Relaxed point defects in Dy2O3 (P-3m1)

Each is one defect in a periodic cell, named by the atoms that it adds and removes. Nearby atoms may have rearranged, and its site needn't be the most stable one. Unless it was free, the lattice is the bulk crystal's, which may come from another functional.

One interstitial Ni atom (Dy28NiO42, charge -1, atomic moments summing to 0.9 μB), loosely relaxed in r2SCAN:
71
Lattice="1.8281 -9.4989 0 -7.3122 -6.3326 -5.8077 9.1403 -3.1663 -5.8077" pbc="T T T"
Dy 3.731 -16.982 -10.111
Dy 1.868 -13.686 -10.144
Dy 0.122 -10.553 -10.103
O -0.032 -8.409 -9.689
O 3.663 -14.802 -9.602
O 0.062 -14.735 -9.514
O 2.005 -11.602 -9.469
O 3.776 -8.571 -9.484
Ni 2.552 -9.886 -8.716
O -1.849 -13.768 -7.932
O 5.458 -13.656 -7.904
O 7.261 -10.509 -7.868
O -1.786 -7.408 -7.918
O 1.814 -13.703 -7.831
O -0.137 -10.626 -7.822
O 1.869 -7.268 -7.823
O 5.519 -7.301 -7.837
Dy -3.584 -8.481 -7.37
Dy 0.002 -14.807 -7.251
Dy 3.653 -14.708 -7.252
Dy -1.895 -11.682 -7.271
Dy 0.124 -8.492 -7.343
Dy 7.33 -8.413 -7.251
Dy 5.446 -5.194 -7.255
Dy 5.499 -11.584 -7.227
Dy 1.701 -11.636 -7.079
Dy 3.709 -8.299 -7.091
O 3.634 -10.522 -6.853
O 7.26 -12.631 -5.916
O 9.12 -9.455 -5.88
O -3.593 -6.357 -5.882
O -3.666 -12.798 -5.838
O -0.11 -12.694 -5.826
O -5.463 -9.556 -5.839
O -1.976 -9.467 -5.76
O 5.736 -9.289 -5.757
O -0.043 -6.326 -5.763
O 7.453 -6.268 -5.772
O 3.679 -6.24 -5.837
O 3.64 -12.93 -5.703
O 1.463 -9.356 -5.675
Dy -5.409 -7.431 -4.865
Dy 3.64 -10.583 -4.511
Dy -3.698 -10.486 -4.363
Dy -0.09 -10.484 -4.376
Dy 7.315 -10.483 -4.396
Dy -1.904 -7.364 -4.36
Dy 1.692 -7.431 -4.367
Dy 5.548 -7.383 -4.377
Dy 0.028 -4.278 -4.371
Dy 3.622 -4.277 -4.379
Dy -1.833 -13.698 -4.345
O 1.797 -11.59 -3.882
O 5.471 -11.601 -3.851
O 3.632 -8.461 -3.902
O -1.907 -11.59 -3.762
O -1.851 -5.262 -3.757
O 5.512 -5.267 -3.798
O -3.799 -8.352 -3.693
O -0.128 -8.412 -3.662
O 1.818 -5.344 -3.699
O -0.028 -10.544 -2.1
O 1.788 -7.429 -2.085
O 3.631 -4.256 -2.086
O 0.023 -4.195 -2.106
O 3.671 -10.587 -2.018
Dy 3.618 -8.438 -1.574
Dy -0.054 -2.104 -1.554
Dy -0.061 -8.43 -1.408
Dy 1.792 -5.311 -1.432
O 1.84 -9.529 -0.12

One interstitial Ni atom (Dy28NiO42, charge +3, atomic moments summing to 1 μB), loosely relaxed in r2SCAN:
71
Lattice="1.8281 -9.4989 0 -7.3122 -6.3326 -5.8077 9.1403 -3.1663 -5.8077" pbc="T T T"
Dy 3.63 -16.705 -10.371
Dy 3.699 -10.671 -10.441
Dy 1.805 -13.702 -10.168
O -0.006 -14.798 -9.555
O 1.816 -11.514 -9.595
O 3.342 -8.621 -9.605
O 3.653 -14.739 -9.534
O 0.267 -8.608 -9.538
Ni 1.828 -9.499 -8.712
O 1.833 -13.757 -7.89
O 5.491 -13.699 -7.869
O 3.39 -10.39 -7.885
O -1.762 -7.398 -7.896
O 5.384 -7.437 -7.916
O -1.817 -13.667 -7.813
O 7.26 -10.544 -7.846
O 0.315 -10.377 -7.817
O 1.841 -7.483 -7.828
Dy 3.681 -14.794 -7.255
Dy 5.412 -11.578 -7.262
Dy -1.695 -11.549 -7.27
Dy -3.598 -8.467 -7.322
Dy 7.259 -8.437 -7.25
Dy 5.448 -5.314 -7.334
Dy -0.009 -14.772 -7.249
Dy 1.856 -11.791 -7.052
Dy -0.041 -8.327 -6.983
Dy 3.688 -8.368 -6.948
O 0.046 -12.624 -5.872
O 3.688 -12.635 -5.893
O 7.37 -12.639 -5.796
O -5.47 -9.526 -5.838
O -1.784 -9.495 -5.83
O 5.428 -9.525 -5.82
O 7.267 -6.36 -5.829
O -3.7 -6.336 -5.786
O -0.013 -6.305 -5.778
O 3.702 -6.305 -5.787
O -3.701 -12.707 -5.744
O 9.11 -9.529 -5.723
O 1.872 -9.395 -5.626
Dy 7.281 -4.298 -4.669
Dy -3.646 -10.558 -4.367
Dy 7.385 -10.586 -4.354
Dy 3.711 -4.228 -4.366
Dy -1.96 -13.781 -4.347
Dy 0.009 -10.559 -4.338
Dy 3.686 -10.535 -4.313
Dy -1.885 -7.364 -4.295
Dy 1.823 -7.384 -4.275
Dy 5.522 -7.351 -4.282
Dy -0.028 -4.277 -4.316
O -1.837 -11.663 -3.804
O 1.852 -11.641 -3.795
O 5.537 -11.62 -3.771
O -0.042 -8.425 -3.754
O -1.901 -5.248 -3.76
O 1.86 -5.23 -3.758
O -3.721 -8.434 -3.72
O 3.692 -8.41 -3.721
O 5.586 -5.228 -3.7
O -0.034 -10.588 -2.087
O 3.699 -10.572 -2.055
O 1.806 -7.356 -2.014
O -0.031 -4.268 -2.05
O 3.73 -4.251 -2.048
Dy -0.028 -8.462 -1.495
Dy 3.648 -8.438 -1.47
Dy 1.857 -5.222 -1.492
Dy 0.006 -2.115 -1.533
O 1.786 -9.602 -0.182

One interstitial Ni atom (Dy54NiO81), relaxed in r2SCAN:
136
Lattice="10.9683 0 -5.8077 -5.4842 9.4989 -5.8077 5.4842 9.4989 5.8077" pbc="T T T"
O 5.522 7.361 -9.671
O 7.204 10.443 -9.521
Ni 5.682 9.153 -8.725
O 3.809 8.482 -7.915
O 7.332 8.401 -7.757
O 5.471 11.697 -7.822
Dy 7.332 4.203 -7.269
Dy 1.905 7.422 -7.291
Dy 9.17 7.376 -7.265
Dy -0.008 10.555 -7.258
Dy 3.668 10.587 -7.268
Dy 9.126 13.71 -7.271
Dy 5.485 13.77 -7.259
Dy 7.292 10.568 -7.171
Dy 5.521 7.256 -7.091
O 9.135 3.181 -5.838
O 3.678 6.325 -5.828
O 7.3 6.257 -5.792
O -1.836 9.479 -5.804
O 1.862 9.482 -5.817
O 9.175 9.529 -5.792
O 3.622 12.693 -5.793
O 7.342 12.688 -5.806
O 10.949 12.664 -5.823
O 9.106 15.826 -5.846
O 5.481 9.539 -5.681
Dy -3.55 8.351 -4.545
Dy 9.144 17.966 -4.469
Dy 7.266 2.123 -4.375
Dy 10.926 2.114 -4.362
Dy 1.839 5.282 -4.368
Dy 9.123 5.279 -4.365
Dy 0.032 8.434 -4.377
Dy 10.958 8.453 -4.378
Dy 1.806 11.624 -4.367
Dy 9.153 11.618 -4.364
Dy 3.658 14.763 -4.376
Dy 7.335 14.789 -4.371
Dy 10.973 14.76 -4.379
Dy 5.487 5.248 -4.328
Dy 3.674 8.483 -4.342
Dy 7.308 8.467 -4.345
Dy -1.897 11.563 -4.346
Dy 5.477 11.613 -4.347
O 5.462 1.046 -3.754
O 9.062 1.107 -3.8
O 0.019 4.229 -3.773
O 10.954 4.237 -3.767
O -1.789 7.37 -3.757
O 1.852 7.385 -3.755
O 5.488 7.371 -3.769
O 9.132 7.391 -3.772
O 12.785 7.385 -3.784
O -0.022 10.551 -3.778
O 7.322 10.574 -3.75
O 10.976 10.558 -3.755
O -1.841 13.691 -3.779
O 1.815 13.732 -3.761
O 5.503 13.737 -3.768
O 9.147 13.726 -3.752
O 12.805 13.712 -3.776
O 3.678 16.881 -3.772
O 7.35 16.908 -3.75
O 3.649 4.207 -3.748
O 7.313 4.214 -3.731
O 3.633 10.584 -3.732
O 3.641 2.096 -2.058
O -1.825 5.27 -2.078
O 9.128 5.294 -2.055
O 12.801 5.281 -2.092
O 0.017 8.448 -2.07
O 10.956 8.443 -2.078
O 3.668 8.457 -2.054
O 7.305 8.451 -2.068
O -1.863 11.592 -2.082
O 1.806 11.619 -2.057
O 5.485 11.618 -2.055
O 9.147 11.606 -2.057
O 12.793 11.603 -2.072
O 10.981 14.744 -2.078
O -0.013 14.774 -2.063
O 3.668 14.758 -2.085
O 7.333 14.799 -2.061
O 5.523 17.94 -2.06
O 7.291 2.11 -2.048
O 1.835 5.273 -2.047
O 5.476 5.269 -2.043
Dy 1.791 1.051 -1.482
Dy -0.003 4.225 -1.458
Dy 1.838 7.388 -1.453
Dy 9.135 7.4 -1.457
Dy 12.785 7.385 -1.477
Dy 10.972 10.547 -1.46
Dy -0.02 10.556 -1.464
Dy 14.633 10.559 -1.482
Dy 1.827 13.73 -1.464
Dy 5.507 13.736 -1.465
Dy 9.145 13.709 -1.456
Dy -0.02 16.896 -1.491
Dy 3.7 16.862 -1.494
Dy 3.655 4.201 -1.44
Dy 7.313 4.217 -1.438
Dy 5.486 7.386 -1.447
Dy 3.644 10.573 -1.447
Dy 7.312 10.56 -1.449
O 1.806 3.122 0.007
O 5.472 3.159 -0.009
O -0.008 6.339 -0.025
O 3.661 6.337 -0.003
O 10.987 6.349 -0.019
O 7.303 6.35 -0.004
O 1.831 9.506 -0.012
O 5.492 9.494 -0.013
O 9.13 9.491 -0.009
O 12.774 9.486 -0.025
O 3.665 12.668 -0.012
O 7.324 12.664 -0.016
O 10.959 12.662 0.003
O 1.9 15.802 -0.035
O 5.507 15.834 -0.027
Dy 1.818 5.271 1.431
Dy 5.464 5.269 1.439
Dy 3.647 8.442 1.424
Dy 7.32 8.429 1.435
Dy 10.991 8.442 1.437
Dy 1.826 11.603 1.431
Dy 5.483 11.615 1.419
Dy 9.127 11.598 1.441
Dy 3.67 14.755 1.427
O 5.48 7.389 2.043
O 7.299 10.541 2.039
O 3.658 10.555 2.027
O 3.636 8.442 3.719
O 5.476 11.632 3.707
O 7.331 8.421 3.754
O 5.446 9.519 5.665

One interstitial Ni atom (Dy54NiO81, charge +1, atomic moments summing to 1 μB), loosely relaxed in r2SCAN:
136
Lattice="10.9683 0 -5.8077 -5.4842 9.4989 -5.8077 5.4842 9.4989 5.8077" pbc="T T T"
O 5.473 7.415 -9.586
O 3.847 10.453 -9.554
O 7.242 10.534 -9.574
Ni 5.58 9.436 -8.823
O 7.186 8.512 -7.898
O 3.683 8.437 -7.842
O 5.499 11.658 -7.837
Dy 7.311 4.202 -7.262
Dy 1.834 7.396 -7.261
Dy 9.08 7.425 -7.287
Dy 0.028 10.566 -7.274
Dy 9.156 13.729 -7.273
Dy 5.49 13.756 -7.262
Dy 3.674 10.567 -7.165
Dy 7.349 10.632 -7.15
Dy 5.456 7.297 -7.148
O 9.174 3.145 -5.799
O 5.514 3.158 -5.813
O 3.67 6.317 -5.806
O 7.298 6.356 -5.822
O -1.84 9.486 -5.818
O 1.831 9.509 -5.804
O 9.104 9.512 -5.83
O 0.017 12.641 -5.831
O 3.644 12.668 -5.803
O 7.339 12.678 -5.801
O 10.958 12.682 -5.813
O 9.127 15.836 -5.821
O 5.464 9.532 -5.732
Dy -3.591 8.395 -4.554
Dy 11.001 2.246 -4.464
Dy 9.068 17.853 -4.482
Dy 7.397 2.072 -4.357
Dy 1.84 5.279 -4.369
Dy 9.14 5.313 -4.377
Dy 0.002 8.442 -4.369
Dy 10.964 8.452 -4.379
Dy -1.852 11.589 -4.366
Dy 1.809 11.613 -4.35
Dy 3.651 14.765 -4.377
Dy 7.305 14.76 -4.363
Dy 10.969 14.785 -4.364
Dy 5.497 5.242 -4.341
Dy 3.655 8.451 -4.33
Dy 7.297 8.463 -4.335
Dy 5.473 11.609 -4.331
Dy 9.156 11.634 -4.342
O 5.529 1.07 -3.775
O -0.001 4.243 -3.773
O 3.66 4.214 -3.758
O 7.338 4.196 -3.775
O 10.974 4.284 -3.764
O -1.841 7.392 -3.753
O 1.822 7.39 -3.755
O 5.482 7.368 -3.756
O 9.133 7.41 -3.757
O 12.788 7.397 -3.786
O -0.017 10.55 -3.758
O 10.972 10.56 -3.763
O -1.819 13.705 -3.782
O 1.825 13.72 -3.758
O 5.483 13.723 -3.754
O 12.792 13.722 -3.759
O 3.677 16.879 -3.787
O 7.294 16.871 -3.751
O 3.639 10.562 -3.737
O 7.321 10.575 -3.746
O 9.144 13.736 -3.744
O 3.673 2.101 -2.071
O 7.373 2.087 -2.094
O -1.846 5.295 -2.058
O 1.84 5.28 -2.064
O 5.5 5.259 -2.058
O 9.137 5.29 -2.071
O 12.817 5.277 -2.085
O -0.027 8.442 -2.062
O 10.972 8.454 -2.064
O -1.831 11.616 -2.077
O 1.815 11.613 -2.052
O 12.818 11.6 -2.065
O 0.003 14.782 -2.075
O 3.655 14.771 -2.072
O 7.314 14.78 -2.051
O 10.973 14.758 -2.063
O 5.498 17.961 -2.077
O 3.653 8.441 -2.046
O 7.306 8.451 -2.048
O 5.48 11.613 -2.044
O 9.152 11.611 -2.049
Dy 1.823 1.047 -1.504
Dy 3.663 4.213 -1.458
Dy 7.333 4.209 -1.462
Dy -0.002 4.261 -1.487
Dy 1.808 7.392 -1.455
Dy 5.483 7.378 -1.45
Dy 9.142 7.396 -1.454
Dy 12.785 7.377 -1.495
Dy 14.661 10.54 -1.492
Dy -0.004 10.555 -1.456
Dy 10.98 10.562 -1.454
Dy 1.827 13.724 -1.458
Dy 0.009 16.905 -1.507
Dy 3.692 16.875 -1.503
Dy 3.648 10.557 -1.443
Dy 7.312 10.563 -1.443
Dy 5.484 13.728 -1.449
Dy 9.132 13.713 -1.443
O 1.82 3.172 -0.007
O 3.658 6.325 -0.011
O 7.318 6.325 -0.014
O 10.982 6.327 -0.028
O -0.02 6.354 -0.027
O 1.816 9.506 -0.016
O 5.487 9.501 -0.013
O 9.16 9.5 -0.004
O 12.847 9.488 0.011
O 3.652 12.678 -0.003
O 7.32 12.672 -0.007
O 1.84 15.844 -0.015
O 5.483 15.85 -0.018
Dy 1.856 5.297 1.422
Dy 5.491 5.272 1.428
Dy 3.66 8.447 1.417
Dy 7.324 8.44 1.418
Dy 10.969 8.452 1.428
Dy 1.832 11.613 1.435
Dy 5.494 11.621 1.425
Dy 9.168 11.604 1.436
Dy 3.651 14.773 1.437
O 5.49 7.391 2.019
O 3.668 10.556 2.027
O 7.321 10.556 2.023
O 3.645 8.432 3.716
O 7.346 8.43 3.711
O 5.495 11.642 3.723
O 5.53 9.466 5.657
